Relaxed structures from a DFT study of Al(acac)I2 adsorbed on Al/Ir-terminated IrAl(110)

They can include metastable forms and reference structures, such as a clean host or a free molecule. Learned potentials proposed many of the starting structures, and made any amorphous part.

A slab (Al57C5H7I2Ir56O2), relaxed in rev-vdW-DF2 with the first 56 atoms held:
129
Lattice="14.7277 0 0 -4.9092 12.1497 0 0 0 25" pbc="T T F"
Al 3.682 0 6
Al 11.046 0 6
Ir 1.227 0.868 6
Ir 8.591 0.868 6
Al 6.137 1.736 6
Al 13.5 1.736 6
Ir 3.682 2.603 6
Ir 11.046 2.603 6
Al 1.227 3.471 6
Al 8.591 3.471 6
Ir -1.227 4.339 6
Ir 6.137 4.339 6
Al 3.682 5.207 6
Al 11.046 5.207 6
Ir 1.227 6.075 6
Ir 8.591 6.075 6
Al -1.227 6.943 6
Al 6.137 6.943 6
Ir 3.682 7.811 6
Ir 11.046 7.811 6
Al 1.227 8.678 6
Al 8.591 8.678 6
Ir -1.227 9.546 6
Ir 6.137 9.546 6
Al -3.682 10.414 6
Al 3.682 10.414 6
Ir 1.227 11.282 6
Ir 8.591 11.282 6
Al 0 0 8.126
Al 7.364 0 8.126
Ir 4.909 0.868 8.126
Ir 12.273 0.868 8.126
Al 2.455 1.736 8.126
Al 9.819 1.736 8.126
Ir 0 2.603 8.126
Ir 7.364 2.603 8.126
Al 4.909 3.471 8.126
Al 12.273 3.471 8.126
Ir 2.455 4.339 8.126
Ir 9.819 4.339 8.126
Al 0 5.207 8.126
Al 7.364 5.207 8.126
Ir -2.455 6.075 8.126
Ir 4.909 6.075 8.126
Al 2.455 6.943 8.126
Al 9.819 6.943 8.126
Ir 0 7.811 8.126
Ir 7.364 7.811 8.126
Al -2.455 8.678 8.126
Al 4.909 8.678 8.126
Ir 2.455 9.546 8.126
Ir 9.819 9.546 8.126
Al 0 10.414 8.126
Al 7.364 10.414 8.126
Ir -2.455 11.282 8.126
Ir 4.909 11.282 8.126
Ir 1.225 0.875 10.189
Ir 8.594 0.861 10.178
Al 6.122 1.717 10.242
Ir 3.681 2.61 10.193
Ir 11.048 2.623 10.185
Ir -1.233 4.362 10.207
Ir 6.125 4.353 10.214
Ir 1.225 6.087 10.214
Ir 3.69 7.78 10.212
Ir 11.039 7.792 10.213
Ir -1.215 9.533 10.201
Ir 6.155 9.524 10.199
Al -3.675 10.424 10.249
Ir 1.222 11.273 10.194
Ir 8.585 11.29 10.187
Al 3.678 0 10.259
Al 11.045 0.013 10.26
Al 13.497 1.744 10.253
Al 1.231 3.473 10.26
Al 8.597 3.456 10.254
Al 3.69 5.217 10.298
Al 11.045 5.212 10.295
Ir 8.583 6.098 10.259
Al -1.226 6.947 10.265
Al 6.141 6.954 10.323
Al 1.234 8.675 10.276
Al 8.593 8.679 10.276
Al 3.68 10.411 10.257
Ir 7.351 2.502 12.225
Ir 9.825 9.591 12.242
Ir 4.895 0.86 12.27
Ir 12.279 0.897 12.269
Ir -0.014 2.611 12.261
Ir 2.459 4.342 12.281
Ir 9.822 4.276 12.322
Al 7.363 5.081 12.34
Ir -2.44 6.144 12.319
Ir -0.048 7.823 12.323
Ir 2.436 9.564 12.274
Ir -2.459 11.31 12.267
Ir 4.886 11.321 12.264
Al 4.875 3.455 12.44
Ir 4.974 6.16 12.434
Al -2.494 8.758 12.433
Al 4.84 8.766 12.438
Al 0.006 0.03 12.505
Al 2.442 1.737 12.513
Al 9.828 1.734 12.535
Al 12.267 3.485 12.504
Al 0.037 5.155 12.452
Al 2.462 6.947 12.498
Ir 7.285 8.017 12.459
Al -0.023 10.429 12.521
Al 7.34 10.521 12.466
Al 2.434 12.122 12.537
Al 9.826 6.944 12.637
O 7.14 4.997 14.188
C 6.068 5.974 14.354
O 9.152 6.782 14.452
C 6.687 7.327 14.487
C 8.071 7.707 14.515
Al 8.968 4.93 14.552
I -1.079 6.74 14.711
H 9.391 9.37 14.937
H 6.025 8.055 14.968
C 8.479 8.901 15.342
H 4.763 4.583 15.375
H 7.682 9.658 15.389
C 5.205 5.575 15.536
H 4.388 6.295 15.679
H 8.702 8.552 16.366
H 5.821 5.541 16.453
I 9.507 4.1 16.859

A slab (Al57C5H7I2Ir56O2), relaxed in rev-vdW-DF2 with the first 56 atoms held:
129
Lattice="14.7277 0 0 -4.9092 12.1497 0 0 0 25" pbc="T T F"
Al 3.682 0 6
Al 11.046 0 6
Ir 1.227 0.868 6
Ir 8.591 0.868 6
Al 6.137 1.736 6
Al 13.5 1.736 6
Ir 3.682 2.603 6
Ir 11.046 2.603 6
Al 1.227 3.471 6
Al 8.591 3.471 6
Ir -1.227 4.339 6
Ir 6.137 4.339 6
Al 3.682 5.207 6
Al 11.046 5.207 6
Ir 1.227 6.075 6
Ir 8.591 6.075 6
Al -1.227 6.943 6
Al 6.137 6.943 6
Ir 3.682 7.811 6
Ir 11.046 7.811 6
Al 1.227 8.678 6
Al 8.591 8.678 6
Ir -1.227 9.546 6
Ir 6.137 9.546 6
Al -3.682 10.414 6
Al 3.682 10.414 6
Ir 1.227 11.282 6
Ir 8.591 11.282 6
Al 0 0 8.126
Al 7.364 0 8.126
Ir 4.909 0.868 8.126
Ir 12.273 0.868 8.126
Al 2.455 1.736 8.126
Al 9.819 1.736 8.126
Ir 0 2.603 8.126
Ir 7.364 2.603 8.126
Al 4.909 3.471 8.126
Al 12.273 3.471 8.126
Ir 2.455 4.339 8.126
Ir 9.819 4.339 8.126
Al 0 5.207 8.126
Al 7.364 5.207 8.126
Ir -2.455 6.075 8.126
Ir 4.909 6.075 8.126
Al 2.455 6.943 8.126
Al 9.819 6.943 8.126
Ir 0 7.811 8.126
Ir 7.364 7.811 8.126
Al -2.455 8.678 8.126
Al 4.909 8.678 8.126
Ir 2.455 9.546 8.126
Ir 9.819 9.546 8.126
Al 0 10.414 8.126
Al 7.364 10.414 8.126
Ir -2.455 11.282 8.126
Ir 4.909 11.282 8.126
Ir 1.239 0.859 10.199
Ir 8.573 0.892 10.199
Ir 3.687 2.594 10.213
Ir 11.049 2.596 10.189
Al 1.207 3.467 10.24
Ir -1.229 4.334 10.19
Al 11.053 5.206 10.246
Ir 1.214 6.09 10.184
Ir 8.573 6.078 10.218
Ir 3.694 7.808 10.184
Ir 11.036 7.824 10.206
Ir 6.152 9.527 10.198
Ir -1.23 9.553 10.204
Ir 1.199 11.304 10.204
Ir 8.617 11.271 10.2
Al 3.693 0.004 10.299
Al 6.145 1.739 10.323
Al 13.506 1.734 10.254
Al 8.591 3.471 10.273
Ir 6.154 4.328 10.26
Al 3.664 5.222 10.255
Al -1.228 6.947 10.262
Al 6.137 6.942 10.294
Al 1.231 8.685 10.258
Al 8.597 8.676 10.263
Al -3.668 10.417 10.282
Al 3.678 10.408 10.253
Al 6.14 12.145 10.26
Ir 9.846 4.343 12.239
Ir 2.341 4.372 12.229
Ir 12.305 0.878 12.265
Ir -0.003 2.601 12.268
Al 4.779 3.519 12.338
Ir -2.447 6.076 12.26
Ir 4.844 6.106 12.319
Ir 0.003 7.821 12.272
Ir 7.388 7.87 12.318
Ir 2.449 9.525 12.267
Ir 9.778 9.559 12.322
Ir 4.915 11.249 12.258
Ir -2.433 11.28 12.3
Ir 4.999 0.904 12.429
Al 2.432 1.717 12.439
Al 9.87 6.885 12.44
Al 7.333 10.478 12.443
Al 2.493 12.053 12.442
Al 0.008 0.009 12.513
Al 9.909 1.683 12.457
Ir 7.528 2.457 12.458
Al 12.295 3.481 12.504
Al -0.045 5.223 12.538
Al 2.438 6.951 12.536
Al -2.45 8.665 12.484
Al 4.89 8.668 12.526
Al 0.021 10.428 12.525
Al 7.356 5.227 12.617
O 4.633 3.335 14.184
C 5.199 2 14.353
O 6.987 4.646 14.435
C 6.682 2.138 14.483
C 7.5 3.318 14.505
Al 5.179 5.083 14.547
I 8.781 8.428 14.702
H 9.505 4.017 14.924
H 7.149 1.274 14.971
C 8.762 3.312 15.332
H 3.459 1.237 15.387
H 9.213 2.31 15.383
C 4.542 1.325 15.542
H 4.95 0.316 15.688
H 8.504 3.641 16.354
H 4.719 1.921 16.456
I 4.585 5.856 16.86

A slab (Al57C5H7I2Ir56O2), relaxed in rev-vdW-DF2 with the first 56 atoms held:
129
Lattice="14.7277 0 0 -4.9092 12.1497 0 0 0 25" pbc="T T F"
Al 3.682 0 6
Al 11.046 0 6
Ir 1.227 0.868 6
Ir 8.591 0.868 6
Al 6.137 1.736 6
Al 13.5 1.736 6
Ir 3.682 2.603 6
Ir 11.046 2.603 6
Al 1.227 3.471 6
Al 8.591 3.471 6
Ir -1.227 4.339 6
Ir 6.137 4.339 6
Al 3.682 5.207 6
Al 11.046 5.207 6
Ir 1.227 6.075 6
Ir 8.591 6.075 6
Al -1.227 6.943 6
Al 6.137 6.943 6
Ir 3.682 7.811 6
Ir 11.046 7.811 6
Al 1.227 8.678 6
Al 8.591 8.678 6
Ir -1.227 9.546 6
Ir 6.137 9.546 6
Al -3.682 10.414 6
Al 3.682 10.414 6
Ir 1.227 11.282 6
Ir 8.591 11.282 6
Al 0 0 8.126
Al 7.364 0 8.126
Ir 4.909 0.868 8.126
Ir 12.273 0.868 8.126
Al 2.455 1.736 8.126
Al 9.819 1.736 8.126
Ir 0 2.603 8.126
Ir 7.364 2.603 8.126
Al 4.909 3.471 8.126
Al 12.273 3.471 8.126
Ir 2.455 4.339 8.126
Ir 9.819 4.339 8.126
Al 0 5.207 8.126
Al 7.364 5.207 8.126
Ir -2.455 6.075 8.126
Ir 4.909 6.075 8.126
Al 2.455 6.943 8.126
Al 9.819 6.943 8.126
Ir 0 7.811 8.126
Ir 7.364 7.811 8.126
Al -2.455 8.678 8.126
Al 4.909 8.678 8.126
Ir 2.455 9.546 8.126
Ir 9.819 9.546 8.126
Al 0 10.414 8.126
Al 7.364 10.414 8.126
Ir -2.455 11.282 8.126
Ir 4.909 11.282 8.126
Ir 1.229 0.85 10.197
Ir 8.596 0.86 10.196
Al 6.159 1.75 10.234
Ir 3.682 2.611 10.173
Ir 11.047 2.595 10.192
Ir -1.231 4.337 10.19
Ir 6.142 4.342 10.19
Ir 1.21 6.097 10.194
Ir 8.593 6.075 10.195
Ir 3.67 7.848 10.203
Ir 11.056 7.815 10.207
Ir 6.135 9.548 10.2
Ir 1.232 11.263 10.225
Ir 8.59 11.266 10.19
Al 3.685 0.005 10.271
Al 13.492 1.73 10.255
Al 1.224 3.468 10.252
Al 8.596 3.472 10.266
Al 3.69 5.214 10.258
Al 11.036 5.204 10.251
Al -1.236 6.946 10.277
Al 6.137 6.95 10.253
Al 1.21 8.674 10.31
Al 8.59 8.666 10.267
Ir -1.222 9.538 10.291
Al -3.68 10.398 10.281
Al 3.678 10.413 10.298
Al 6.133 12.141 10.258
Ir 4.958 0.966 12.224
Ir 12.245 6.051 12.249
Ir 12.256 0.849 12.264
Ir -0.003 2.561 12.259
Ir 7.376 2.612 12.273
Ir 2.475 4.312 12.258
Ir 9.83 4.333 12.269
Ir 4.957 6.075 12.265
Ir 7.356 7.792 12.276
Ir 9.812 9.506 12.277
Ir -2.457 11.284 12.324
Ir 4.921 11.281 12.284
Al 2.474 1.764 12.402
Al 0.01 5.088 12.439
Al 2.552 6.86 12.411
Ir 2.378 9.457 12.408
Al 9.762 12.126 12.409
Al 7.405 0.01 12.455
Al 9.817 1.748 12.522
Al 12.268 3.438 12.498
Al 4.943 3.52 12.533
Al 7.396 5.196 12.536
Al 9.806 6.923 12.514
Ir 0.083 7.587 12.46
Al 4.906 8.682 12.507
Al 7.365 10.383 12.51
Al 0.009 10.569 12.517
Al -2.422 8.673 12.726
C 1.451 9.502 14.373
O 0.351 10.508 14.401
C -0.584 7.741 14.506
C 0.81 8.145 14.475
O -1.674 8.702 14.582
H 1.481 7.396 14.915
H -1.9 6.084 14.955
I -2.836 11.972 15.04
H -0.169 5.751 15.268
C -0.955 6.52 15.315
H 2.885 10.805 15.332
Al -1.08 10.162 15.447
H 3.25 9.073 15.486
C 2.438 9.814 15.486
H -1.091 6.821 16.369
H 1.941 9.793 16.471
I -0.723 9.795 17.891

A slab (Al57C5H7I2Ir56O2), relaxed in rev-vdW-DF2 with the first 56 atoms held:
129
Lattice="14.7277 0 0 -4.9092 12.1497 0 0 0 25" pbc="T T F"
Al 3.682 0 6
Al 11.046 0 6
Ir 1.227 0.868 6
Ir 8.591 0.868 6
Al 6.137 1.736 6
Al 13.5 1.736 6
Ir 3.682 2.603 6
Ir 11.046 2.603 6
Al 1.227 3.471 6
Al 8.591 3.471 6
Ir -1.227 4.339 6
Ir 6.137 4.339 6
Al 3.682 5.207 6
Al 11.046 5.207 6
Ir 1.227 6.075 6
Ir 8.591 6.075 6
Al -1.227 6.943 6
Al 6.137 6.943 6
Ir 3.682 7.811 6
Ir 11.046 7.811 6
Al 1.227 8.678 6
Al 8.591 8.678 6
Ir -1.227 9.546 6
Ir 6.137 9.546 6
Al -3.682 10.414 6
Al 3.682 10.414 6
Ir 1.227 11.282 6
Ir 8.591 11.282 6
Al 0 0 8.126
Al 7.364 0 8.126
Ir 4.909 0.868 8.126
Ir 12.273 0.868 8.126
Al 2.455 1.736 8.126
Al 9.819 1.736 8.126
Ir 0 2.603 8.126
Ir 7.364 2.603 8.126
Al 4.909 3.471 8.126
Al 12.273 3.471 8.126
Ir 2.455 4.339 8.126
Ir 9.819 4.339 8.126
Al 0 5.207 8.126
Al 7.364 5.207 8.126
Ir -2.455 6.075 8.126
Ir 4.909 6.075 8.126
Al 2.455 6.943 8.126
Al 9.819 6.943 8.126
Ir 0 7.811 8.126
Ir 7.364 7.811 8.126
Al -2.455 8.678 8.126
Al 4.909 8.678 8.126
Ir 2.455 9.546 8.126
Ir 9.819 9.546 8.126
Al 0 10.414 8.126
Al 7.364 10.414 8.126
Ir -2.455 11.282 8.126
Ir 4.909 11.282 8.126
Ir 1.25 0.837 10.231
Ir 8.6 0.867 10.199
Al 6.177 1.757 10.247
Ir 3.727 2.552 10.249
Ir 11.043 2.597 10.194
Ir -1.235 4.337 10.193
Ir 6.142 4.342 10.192
Al 3.686 5.207 10.238
Ir 1.206 6.096 10.175
Ir 8.589 6.076 10.194
Al -1.252 6.917 10.241
Ir 3.673 7.837 10.204
Ir 11.038 7.804 10.193
Ir -1.238 9.551 10.237
Ir 6.14 9.554 10.192
Ir 8.6 11.277 10.2
Al 11.062 0.004 10.262
Al 13.499 1.732 10.257
Al 1.226 3.472 10.253
Al 8.596 3.475 10.26
Al 11.036 5.195 10.267
Al 6.141 6.948 10.261
Al 1.228 8.682 10.287
Al 8.587 8.676 10.256
Al -3.688 10.408 10.288
Al 3.692 10.425 10.269
Ir 1.225 11.283 10.253
Al -1.252 12.117 10.276
Ir 2.444 4.397 12.219
Ir 4.948 0.735 12.309
Ir 12.281 0.874 12.278
Ir -0.035 2.607 12.265
Ir 7.363 2.627 12.271
Ir 9.801 4.326 12.273
Ir 12.256 6.046 12.266
Ir 4.905 6.094 12.257
Ir -0.005 7.751 12.309
Ir 7.38 7.811 12.273
Ir 2.502 9.545 12.344
Ir 9.796 9.519 12.273
Ir 4.946 11.3 12.264
Al -2.47 8.632 12.394
Ir -2.427 11.296 12.447
Al 7.415 0.027 12.457
Al 9.838 1.747 12.531
Al 2.363 1.833 12.468
Al 4.933 3.542 12.487
Al 12.246 3.461 12.533
Al -0.001 5.189 12.526
Al 7.365 5.228 12.527
Al 2.446 6.92 12.452
Al 9.803 6.911 12.521
Al 4.969 8.67 12.46
Al 7.374 10.421 12.52
Al 9.799 12.144 12.478
Al 0.045 10.344 12.585
O 3.85 2.001 13.768
C 4.235 0.772 14.329
C -1.887 12.054 14.437
O -0.449 10.14 14.522
C -1.767 10.63 14.532
Al 0.156 8.372 14.636
H 2.196 0.361 14.999
I 2.672 9.419 15.109
H -2.792 8.801 15.156
H 5.985 1.595 15.266
C -2.719 9.868 15.417
H -3.727 10.3 15.355
C 5.18 0.882 15.492
H 0.71 12.052 15.72
H 4.627 1.233 16.382
H -2.357 9.922 16.459
I -0.39 7.107 16.752
